Relaxed point defects in MoC (I41md)

Each is one defect in a periodic cell, named by the atoms that it adds and removes. Nearby atoms may have rearranged, and its site needn't be the most stable one. Unless it was free, the lattice is the bulk crystal's, which may come from another functional.

Cu in place of one Mo atom (C34CuMo33), relaxed in r2SCAN:
68
Lattice="-7.1622 4.2973 -5.0405 -4.2973 -7.1622 -5.0405 -4.2973 -7.1622 5.0405" pbc="T T T"
C -9.995 -2.866 -8.319
Mo -11.461 -4.294 -7.561
Mo -8.598 -4.295 -7.562
C -14.255 -8.538 -5.921
C -11.46 -5.72 -5.885
C -8.586 -5.734 -5.871
C -5.793 -5.675 -5.917
C -8.585 -2.863 -5.864
C -8.583 0.007 -5.882
Mo -12.892 -7.157 -5.059
Mo -7.16 -4.293 -5.051
Mo -7.161 1.478 -5.059
Mo -10.015 -7.161 -5.047
Mo -7.113 -7.164 -5.043
Cu -4.297 -7.162 -5.021
Mo -10.025 -4.294 -5.04
Mo -10.024 -1.433 -5.042
Mo -7.158 -1.421 -5.043
C -11.465 -10.033 -3.357
C -8.603 -10.008 -3.368
C -11.451 -7.181 -3.368
C -8.59 -7.157 -3.357
C -11.462 -4.293 -3.353
C -8.61 -4.288 -3.36
C -5.724 -4.301 -3.35
C -8.599 -1.435 -3.36
C -5.73 -1.432 -3.354
C -8.585 1.44 -3.354
C -5.736 1.436 -3.35
C -5.762 -7.161 -3.279
Mo -10.032 -11.462 -2.532
Mo -12.89 -8.594 -2.523
Mo -10.027 -8.595 -2.531
Mo -7.164 -8.595 -2.523
Mo -12.893 -5.728 -2.532
Mo -10.022 -5.727 -2.532
Mo -7.159 -5.733 -2.521
Mo -4.296 -5.733 -2.521
Mo -10.02 -2.864 -2.494
Mo -7.166 -2.863 -2.521
Mo -4.301 -2.87 -2.527
Mo -7.158 0.005 -2.527
Mo -4.294 -0.002 -2.521
C -9.964 -4.352 -0.876
C -1.502 -1.49 -0.88
C -10.023 -10.032 -0.838
C -7.174 -10.034 -0.842
C -10.031 -7.158 -0.838
C -7.172 -7.164 -0.824
C -4.297 -7.162 -0.817
C -7.17 -4.293 -0.831
C -4.297 -4.307 -0.845
C -7.164 -1.439 -0.833
C -4.295 -1.425 -0.833
Mo -8.596 -11.505 -0.018
Mo -8.599 -8.606 -0.003
Mo -5.733 -8.594 -0.002
Mo -8.597 -5.734 -0.011
Mo -5.731 -5.733 0
Mo -8.644 -2.863 -0.003
Mo -5.742 -2.866 -0.006
Mo -2.865 -2.87 -0.018
C -7.172 -11.468 1.686
C -7.158 -8.592 1.68
C -7.147 -5.739 1.681
C -4.295 -5.734 1.688
Mo -5.736 -7.163 2.547
Mo -2.864 -4.3 2.509

Cu in place of one C atom (C33CuMo34), relaxed in r2SCAN:
68
Lattice="-7.1622 4.2973 -5.0405 -4.2973 -7.1622 -5.0405 -4.2973 -7.1622 5.0405" pbc="T T T"
C -10.048 -2.865 -8.404
Mo -11.458 -4.401 -7.694
Mo -8.615 -4.293 -7.554
C -14.326 -8.594 -5.884
C -11.457 -5.748 -5.892
C -8.577 -5.747 -5.863
C -5.733 -5.724 -5.883
C -8.578 0.012 -5.872
C -8.625 -2.863 -5.839
Mo -7.156 1.423 -5.066
Mo -12.889 -7.172 -5.043
Mo -10.026 -7.174 -5.039
Mo -7.156 -7.163 -5.042
Mo -9.981 -4.393 -4.994
Mo -7.164 -4.295 -5.039
Mo -7.16 -1.435 -5.04
Mo -9.982 -1.341 -4.997
C -5.709 -7.162 -3.363
C -11.457 -4.311 -3.368
C -5.754 -4.256 -3.376
C -5.73 -1.432 -3.354
C -8.615 1.394 -3.376
C -5.706 1.391 -3.376
C -11.475 -10.021 -3.342
C -8.594 -10.018 -3.347
C -11.46 -7.171 -3.347
C -8.579 -7.168 -3.342
C -8.576 -4.308 -3.332
C -8.583 -1.437 -3.339
Mo -4.298 -5.626 -2.653
Mo -10.035 -11.446 -2.509
Mo -12.91 -8.596 -2.516
Mo -10.027 -8.595 -2.518
Mo -7.145 -8.593 -2.516
Mo -12.887 -5.731 -2.513
Mo -10.019 -5.744 -2.509
Mo -7.142 -5.734 -2.514
Mo -10.03 -2.869 -2.523
Mo -7.166 -2.863 -2.516
Mo -4.299 -2.844 -2.522
Mo -7.161 -0.02 -2.522
Mo -4.294 -0.002 -2.516
Cu -4.297 -7.162 -0.947
C -4.299 -4.279 -0.851
C -10.034 -10.02 -0.836
C -7.179 -10.039 -0.832
C -10.02 -7.169 -0.836
C -7.132 -7.164 -0.798
C -10.024 -4.303 -0.843
C -7.18 -4.28 -0.823
C -7.164 -1.437 -0.826
C -4.296 -1.428 -0.826
C -1.431 -1.433 -0.844
Mo -8.601 -11.45 -0.026
Mo -5.775 -8.686 0.044
Mo -8.597 -8.592 0
Mo -8.593 -5.732 0.002
Mo -5.776 -5.635 0.046
Mo -8.601 -2.864 -0.001
Mo -5.731 -2.853 0.001
Mo -2.868 -2.855 -0.003
C -7.142 -11.421 1.665
C -7.174 -8.59 1.702
C -7.181 -5.719 1.708
C -4.3 -5.716 1.673
Mo -5.727 -7.158 2.517
Mo -2.87 -4.296 2.528
Mo -4.297 -7.162 5.016
